Relaxed structures: amorphous La61Ti39 oxide

A learned potential made each cell by melting and quenching, and DFT then relaxed it at 0 K.

A cell of the glass, with its volume free (La22O61Ti14), relaxed in r2SCAN+rVV10:
97
Lattice="11.1494 0 0 0 11.1494 0 0 0 11.1494" pbc="T T T"
La 9.815 0.598 0.088
La 5.626 10.59 0.145
Ti 1.997 11.096 0.076
La 9.951 5.162 0.217
O 2.503 8.51 0.415
O 3.537 0.907 0.571
La 5.693 5.881 0.879
O 0.875 6.213 0.907
O 7.643 4.276 0.988
O 8.424 7.026 1.048
O 1.121 10.67 1.553
O 4.834 3.413 1.724
O 8.574 1.957 1.815
O 6.223 1.064 1.864
Ti 6.851 2.848 1.893
La 10.95 8.749 1.893
O 4.414 9.717 1.904
O 3.616 6.462 2.018
O 10.924 4.005 2.144
O 7.206 9.931 2.22
Ti 3.341 8.247 2.255
O 9.774 10.902 2.631
Ti 8.033 0.36 2.749
La 0.583 1.781 2.706
O 1.701 8.249 2.972
La 1.415 5.528 3.113
O 6.341 6.461 3.083
O 10.352 6.667 3.164
La 7.978 7.921 3.214
O 2.415 3.204 3.515
Ti 4.25 3.216 3.544
O 6.859 3.355 3.578
La 9.105 4.417 3.581
La 5.257 10.562 3.879
O 3.987 8.482 4.155
O 4.566 1.646 4.38
O 10.199 2.344 4.412
O 1.274 0.37 4.505
O 7.587 0.539 4.48
O 10.494 8.937 4.581
O 4.607 4.38 4.845
O 6.603 8.95 5.039
O 11.132 4.815 5.125
O 8.637 6.573 5.116
Ti 10.504 7.196 5.074
La 5.189 6.676 5.154
O 1.27 6.983 5.179
La 1.962 9.268 5.206
La 10.17 0.166 5.501
La 6.658 2.516 5.886
O 8.644 3.858 5.888
La 2.517 1.834 5.986
Ti 10.446 3.486 6.165
O 3.478 10.787 6.583
O 0.141 1.939 6.799
Ti 7.077 9.187 6.784
O 8.743 9.927 6.849
O 10.436 7.22 6.975
O 0.665 10.254 7.089
O 4.702 2.099 7.162
O 3.957 6.25 7.15
O 6.522 7.48 7.239
La 1.44 6.05 7.315
O 2.195 3.804 7.446
La 8.436 5.806 7.355
O 6.051 10.526 7.553
O 7.864 1.518 7.652
O 2.496 8.491 7.675
O 6.655 4.229 7.773
O 10.525 4.391 7.803
Ti 4.516 0.549 8.166
Ti 2.159 10.256 8.175
O 2.585 1.017 8.425
La 4.311 4.281 8.357
Ti 8.164 11.096 8.556
La 4.611 7.964 8.729
La 10.495 8.858 8.699
O 9.902 0.142 8.948
La 0.731 2.626 9.014
O 7.879 9.212 9.054
O 3.985 10.183 9.363
O 0.869 6.98 9.51
La 7.459 2.935 9.597
O 8.831 6.661 9.618
O 5.148 1.491 9.741
O 1.189 10.142 9.79
O 3.67 6.258 10.097
O 7.649 0.571 10.258
O 9.741 3.056 10.311
O 2.856 3.348 10.316
O 5.504 3.93 10.483
Ti 8.104 8.006 10.623
Ti 2.08 6.901 10.849
O 6.197 7.989 10.812
O 0.89 1.416 11.095
Ti 4.21 2.601 11.091
O 9.602 9.186 11.056

A cell of the glass, with its volume free (La22O61Ti14), relaxed in r2SCAN+rVV10:
97
Lattice="11.1779 0 0 0 11.1779 0 0 0 11.1779" pbc="T T T"
Ti 4.509 0.405 0.26
O 2.746 4.347 0.415
La 8.672 6.312 0.362
O 4.352 9.533 0.422
La 8.386 1.161 0.495
O 4.642 2.26 0.462
O 6.882 7.876 0.894
O 0.04 5.419 0.968
O 1.593 1.669 1.051
O 2.502 7.213 1.123
O 1.41 9.889 1.34
O 10.185 2.912 1.477
O 6.136 4.676 1.487
La 4.952 6.774 1.683
O 10.116 0.112 1.921
Ti 0.728 0.318 1.892
La 0.222 7.826 2.004
O 4.196 0.501 2.211
La 3.261 2.979 2.199
O 8.738 4.963 2.348
Ti 10.678 4.413 2.375
O 9.008 7.812 2.384
O 7.433 10.663 2.357
Ti 7.396 8.902 2.582
O 7.454 2.311 2.724
Ti 7.149 4.069 2.998
La 3.369 9.653 2.959
O 5.65 8.652 3.182
O 1.063 3.736 3.303
O 3.823 5.471 3.54
O 1.271 0.271 3.598
O 10.914 6.056 3.567
O 6.593 6.153 3.771
O 1.651 8.213 3.963
La 9.11 0.358 4.05
La 5.668 1.031 4.051
O 5.687 3.671 4.33
La 8.855 6.539 4.491
O 8.224 9.086 4.504
O 3.603 2.264 4.558
O 8.41 4.158 4.745
La 1.7 5.791 4.708
Ti 5.136 5.793 4.793
O 4.209 10.482 5.034
La 1.291 2.07 5.096
O 10.153 2.037 5.466
O 4.383 7.289 5.537
O 7.301 0.193 5.58
O 10.332 10.398 5.737
Ti 4.531 3.276 5.882
La 5.858 9.114 5.907
Ti 9.452 3.647 6.11
La 1.317 9.195 6.066
O 2.634 3.837 6.302
O 10.994 4.599 6.274
Ti 9.097 9.168 6.297
O 5.087 4.978 6.511
O 7.735 7.589 6.469
O 10.352 7.875 6.455
O 1.566 0.292 6.646
O 5.359 1.854 6.569
O 1.643 6.831 6.755
O 8.569 5.169 7.392
O 8.872 2.636 7.627
La 3.611 0.325 7.723
La 10.664 0.715 7.908
La 7.136 0.908 7.909
La 3.634 6.875 7.917
O 3.035 9.165 7.919
O 8.748 10.064 7.899
O 5.69 10.382 7.953
Ti 2.363 3.528 8.12
Ti 7.461 6.676 8.07
La 11.056 6.241 8.16
O 5.883 7.556 8.292
O 1.227 2.218 8.474
O 3.994 3.003 8.555
Ti 8.399 3.973 8.963
O 8.612 7.6 9.143
O 0.065 9.882 9.053
O 1.709 4.819 9.188
O 7.172 5.352 9.55
O 1.709 7.2 9.59
Ti 9.662 9.159 9.721
O 7.284 2.719 9.76
O 9.82 4.639 9.832
O 3.296 0.25 10.047
O 10.018 1.502 10.031
La 6.228 9.193 10.126
La 2.117 9.367 10.302
La 5.27 3.965 10.374
O 4.199 6.26 10.398
O 8.502 10.11 10.644
O 6.152 0.275 10.653
La 0.398 3.094 10.747
Ti 2.435 6.027 10.902
O 10.402 8.005 10.942

A cell of the glass, with its volume free (La22O61Ti14), relaxed in r2SCAN+rVV10:
97
Lattice="11.2818 0 0 0 11.2818 0 0 0 11.2818" pbc="T T T"
O 1.132 2.305 0.016
Ti 11.055 1.149 0.349
O 6.849 8.008 0.784
La 3.51 8.358 0.802
O 4.55 10.525 0.775
La 8.491 9.73 0.919
La 2.944 1.072 0.965
Ti 7.358 6.327 0.966
O 0.972 11.038 1.05
La 1.845 4.683 1.087
O 9.279 6.119 1.119
O 5.809 5.065 1.167
O 1.105 8.5 1.205
O 7.94 3.646 1.314
O 7.029 1.19 1.35
Ti 10.905 7.119 1.358
Ti 6.003 3.083 1.49
O 3.337 6.296 1.638
Ti 8.7 1.95 1.688
O 9.813 0.378 1.821
O 10.548 3.005 2.089
O 4.632 2.037 2.323
O 9.995 8.48 2.324
O 1.911 2.746 2.692
O 0.247 6.047 2.682
La 5.586 10.92 2.819
O 7.449 6.371 2.963
O 7.685 10.047 3.111
La 9.183 4.774 3.182
La 0.445 9.909 3.164
La 5.025 6.067 3.32
O 4.678 8.593 3.33
O 2.902 10.74 3.328
O 8.466 2.356 3.6
O 6.05 3.746 3.579
Ti 0.372 2.654 3.673
O 11.251 0.908 4.309
O 6.353 0.978 4.45
O 3.322 4.941 4.418
O 1.888 8.319 4.356
Ti 3.373 9.347 4.409
La 3.729 2.735 4.533
O 10.895 4.156 4.628
La 7.915 8.17 4.552
La 8.824 0.208 4.701
Ti 6.939 2.773 4.839
O 10.095 9.325 4.945
La 1.407 6.011 5.074
O 1.533 2.645 5.229
O 6.038 6.675 5.414
O 7.753 4.202 5.93
O 7.439 9.969 5.943
O 4.028 10.127 5.905
Ti 0.973 1.104 6.12
O 5.566 2.632 6.149
O 1.001 10.456 6.333
O 8.049 1.645 6.404
O 8.508 6.74 6.544
Ti 10.971 9.163 6.539
La 5.878 0.073 6.657
Ti 6.9 5.9 6.72
O 0.404 7.57 6.853
O 2.56 1.213 7.071
La 10.296 4.21 7.129
O 1.318 4.952 7.149
O 11.027 1.674 7.257
Ti 7.089 2.992 7.593
O 3.331 7.836 7.757
O 9.866 9.688 7.862
O 6.13 4.545 7.969
O 6.39 7.173 8.132
La 2.709 10.379 8.143
O 6.542 1.505 8.532
O 8.599 3.269 8.58
Ti 4.852 8.083 8.596
O 5.019 9.933 8.686
La 9.177 0.697 8.786
O 10.093 6.064 8.808
La 1.988 2.776 8.921
La 1.281 6.427 8.92
La 8.686 7.78 8.875
O 0.002 3.689 9.194
O 3.256 0.791 9.863
O 1.756 8.991 9.909
O 2.839 4.665 10.064
La 5.206 5.055 10.093
O 7.843 10.555 10.059
O 4.455 7.357 10.215
O 11.035 11.248 10.186
La 5.723 0.384 10.35
O 7.552 5.834 10.451
La 9.61 4.446 10.57
O 10.254 8.568 10.844
Ti 0.476 9.577 10.989
O 9.433 1.933 11.077
O 5.284 2.803 11.15
O 0.408 6.032 11.232

A cell of the glass, with its volume free (La22O61Ti14), relaxed in r2SCAN+rVV10:
97
Lattice="11.1546 0 0 0 11.1546 0 0 0 11.1546" pbc="T T T"
O 2.409 2.429 0.052
O 9.668 7.175 0.236
O 1.444 7.026 0.538
La 9.544 0.663 0.626
O 0.759 0.605 0.734
O 8.101 9.914 0.836
O 6.557 1.564 0.946
O 8.704 2.879 0.862
La 4.423 2.665 1.24
La 9.736 4.937 1.223
La 5.342 6.335 1.192
O 6.519 4.234 1.329
Ti 2.225 8.715 1.279
La 5.848 10.568 1.348
Ti 0.997 2.593 1.417
O 0.834 4.453 1.709
O 3.565 4.885 1.741
O 2.991 10.323 1.916
O 3.515 7.756 2.095
La 9.713 8.411 2.197
Ti 7.382 2.869 2.27
O 7.543 7.083 2.398
O 10.719 2.154 2.461
O 0.951 8.717 2.62
O 2.282 2.141 2.696
O 10.035 10.619 2.702
La 1.906 6.076 3.055
La 1.087 0.04 3.239
O 10.436 6.227 3.34
O 7.548 1.159 3.435
O 8.458 3.91 3.378
O 5.726 2.917 3.506
O 6.469 9.431 3.457
O 4.539 0.475 3.813
O 5.183 7.066 3.832
Ti 6.9 7.737 3.953
La 3.962 9.245 4.035
Ti 5.969 1.196 4.544
La 3.337 2.923 4.713
La 10.414 3.322 4.706
O 8.864 8.256 4.657
La 8.926 10.968 4.704
O 1.417 4.434 4.781
Ti 9.945 6.765 5.004
O 10.975 1.046 5.076
La 6.8 4.13 5.368
O 2.993 7.416 5.447
O 2.042 10.009 5.389
O 4.351 4.986 5.548
O 6.772 6.495 5.619
Ti 4.778 6.714 5.819
O 0.38 7.227 5.756
O 6.817 0.036 5.861
O 9.266 5.378 5.895
O 5.415 8.75 5.921
O 5.339 2.228 5.951
O 8.434 2.485 6.078
Ti 1.517 8.574 6.393
O 2.617 1.983 6.6
La 1.751 5.26 6.979
Ti 6.169 9.93 7.022
O 9.181 11.141 7.165
La 0.706 0.945 7.264
O 0.13 9.562 7.322
O 0.125 3.391 7.381
Ti 8.272 1.548 7.632
O 4.942 6.783 7.716
La 7.79 6.308 7.818
O 6.348 4.409 7.898
O 2.118 7.864 7.985
O 4.82 10.499 8.023
O 7.475 9.075 8.069
Ti 9.533 9.51 8.075
La 4.295 1.847 8.299
O 9.623 7.667 8.275
O 3.355 4.413 8.374
O 6.736 1.547 8.56
O 9.366 2.177 8.942
Ti 4.942 5.25 8.964
O 2.197 0.638 9.074
Ti 10.548 3.878 9.072
O 0.599 5.465 9.073
La 4.036 8.596 9.314
O 9.048 4.831 9.38
La 0.364 7.788 9.764
O 9.842 9.913 9.765
O 6.603 6.073 9.999
La 7.238 3.395 10.157
O 4.904 3.668 10.205
O 3.975 6.377 10.227
La 7.781 8.255 10.469
O 2.142 9.477 10.639
O 11.122 3.374 10.73
La 2.253 4.837 10.71
Ti 2.394 0.37 10.825
O 4.2 0.502 10.939
O 5.584 8.694 11.116

A cell of the glass, with its volume free (La22O61Ti14), relaxed in r2SCAN+rVV10:
97
Lattice="11.1555 0 0 0 11.1555 0 0 0 11.1555" pbc="T T T"
La 10.321 9.723 0.132
O 0.841 4.945 0.427
O 3.166 1.724 0.481
Ti 4.822 1.029 0.595
O 2.39 8.554 0.726
O 4.918 5.189 0.836
O 6.804 11.081 0.769
O 6.232 8.419 0.974
O 11.068 7.406 1.098
O 9.905 3.615 1.418
O 7.328 4.078 1.368
O 9.904 0.557 1.472
La 8.215 7.009 1.49
La 1.205 0.969 1.78
La 4.294 7.295 1.934
O 0.498 9.845 2.216
Ti 6.582 9.855 2.176
Ti 5.851 4.492 2.309
O 8.486 9.359 2.266
O 4.818 0.145 2.393
O 2.213 6.387 2.448
Ti 1.141 8.21 2.452
O 4.74 2.97 2.566
O 1.822 3.032 2.7
La 0.381 5.005 2.827
O 8.112 1.81 2.855
O 6.278 6.226 2.887
Ti 8.678 3.71 2.961
Ti 8.959 0.119 3.101
O 9.2 5.648 3.124
O 5.334 8.984 3.339
O 2.774 8.741 3.449
Ti 3.729 10.342 3.65
O 2.289 0.303 3.738
Ti 3.27 3.576 3.793
O 4.268 5.168 3.943
O 0.341 7.392 3.934
O 7.252 10.733 3.887
O 7.049 3.94 4.031
La 5.996 1.599 4.2
O 9.928 3.371 4.277
O 10.024 0.247 4.508
O 3.879 2.472 5.024
O 1.748 4.296 4.988
Ti 5.915 5.735 5.019
La 2.523 6.824 5.09
La 0.656 1.839 5.164
O 7.366 6.829 5.224
O 4.609 10.755 5.195
La 9.601 7.283 5.272
La 6.326 8.977 5.663
O 4.837 7.077 5.775
La 8.338 3.591 6.305
O 5.929 4.525 6.357
O 7.206 1.352 6.462
O 2.458 8.673 6.567
O 9.434 5.463 6.903
O 8.566 8.876 6.856
O 2.008 1.546 6.97
O 10.343 2.181 6.99
O 0.143 7.338 7.005
La 3.658 3.493 7.235
O 2.66 5.738 7.179
La 3.466 10.795 7.214
La 9.197 11.052 7.304
La 0.543 4.887 7.541
O 0.382 10.345 7.512
O 5.327 9.313 7.742
Ti 1.066 8.716 7.802
O 4.702 1.513 8.048
Ti 6.495 1.575 8.164
La 4.241 7.017 8.279
O 7.425 3.077 8.606
La 8.997 7.092 8.756
La 0.595 1.477 8.923
O 7.316 0.224 8.996
O 1.835 3.481 8.979
O 2.75 9.128 8.965
O 4.482 4.653 9.127
O 6.524 6.903 9.174
O 10.975 5.806 9.526
O 0.371 8.288 9.632
O 9.815 0.271 9.67
O 10.138 3.052 9.908
La 6.428 9.379 9.916
La 6.498 4.674 10.129
O 2.651 6.474 10.229
O 8.55 8.527 10.461
Ti 2.667 9.809 10.627
O 8.741 5.566 10.742
Ti 0.974 6.814 10.71
O 4.334 10.6 10.741
O 1.338 11.031 10.73
O 5.833 2.205 10.848
La 3.018 4.093 10.916
Ti 10.269 4.489 10.902
La 8.369 1.636 11.096

A cell of the glass, with its volume free (La22O61Ti14), relaxed in r2SCAN+rVV10:
97
Lattice="11.3015 0 0 0 11.3015 0 0 0 11.3015" pbc="T T T"
Ti 5.367 3.89 0.072
Ti 8.359 8.304 0.26
La 5.01 9.146 0.333
O 10.636 1.107 0.373
La 1.118 3.319 0.505
La 8.511 4.614 0.719
O 3.779 3.439 0.942
O 6.18 11.231 0.884
O 9.179 9.727 1.005
O 9.139 6.875 1.068
O 1.851 5.377 1.16
Ti 2.007 11.07 1.272
O 3.487 7.741 1.405
O 6.423 3.725 1.498
O 6.848 8.334 1.591
O 3.646 10.612 1.843
O 1.886 1.486 1.917
O 10.702 4.527 1.948
La 0.225 6.848 1.903
La 8.704 0.644 1.978
O 1.003 9.764 2.054
La 4.525 1.574 2.314
O 8.736 2.971 2.724
La 3.718 5.429 2.79
O 6.696 1.415 3.269
Ti 6.917 8.915 3.316
Ti 9.838 4.339 3.581
O 1.886 6.805 3.614
La 3.028 8.836 3.552
O 8.087 10.229 3.587
O 10.404 0.55 3.76
Ti 7.024 3.204 3.817
O 5.248 3.666 3.839
O 5.022 7.257 3.93
O 2.233 3.798 4.005
O 8.034 4.836 4.091
O 5.439 9.726 4.077
La 1.2 1.679 4.217
O 10.365 6.069 4.22
O 3.578 1.216 4.401
O 7.41 8.032 4.846
O 10.767 3.432 4.853
La 10.305 9.996 4.993
La 6.504 0.192 5.27
La 1.155 5.426 5.353
Ti 5.488 8.034 5.509
O 1.288 9.111 5.478
O 7.217 2.542 5.6
O 3.519 5.438 5.626
La 3.962 3.121 5.755
La 8.443 6.298 5.873
O 3.75 8.13 6.082
O 0.24 0.562 6.265
La 9.644 1.892 6.34
O 8.663 11.098 6.263
O 5.926 6.722 6.728
O 5.973 9.684 6.942
O 1.815 3.231 6.952
Ti 2.129 8.678 7.005
O 4.898 1.133 7.126
O 9.497 8.048 7.067
Ti 4.015 6.205 7.221
O 1.882 6.79 7.386
O 7.845 4.797 7.604
O 3.203 10.237 7.57
O 10.706 4.741 7.83
O 4.718 4.617 7.876
Ti 4.934 10.804 8.005
La 6.466 2.799 8.182
La 1.344 0.245 8.277
O 0.863 9.215 8.318
La 8.308 9.801 8.276
O 8.878 2.487 8.446
Ti 0.933 3.744 8.431
O 6.828 0.341 8.702
O 4.197 7.222 8.838
La 10.949 7.168 8.793
Ti 9.138 4.389 8.887
O 10.171 0.057 9.136
La 6.422 6.33 9.199
O 0.531 2.234 9.307
O 1.714 4.67 9.729
O 8.955 5.961 9.751
O 4.847 10.707 9.863
O 9.471 8.617 9.957
Ti 9.772 1.602 10.143
O 7.024 4.169 10.109
O 6.924 8.425 10.244
O 5.34 2.175 10.366
Ti 6.279 0.645 10.526
O 9.965 3.573 10.511
La 2.797 6.587 10.662
O 1.892 11.013 10.778
O 8.096 1.309 10.884
O 0.652 7.609 10.933
La 11.081 9.896 10.953
O 5.045 5.682 11.113
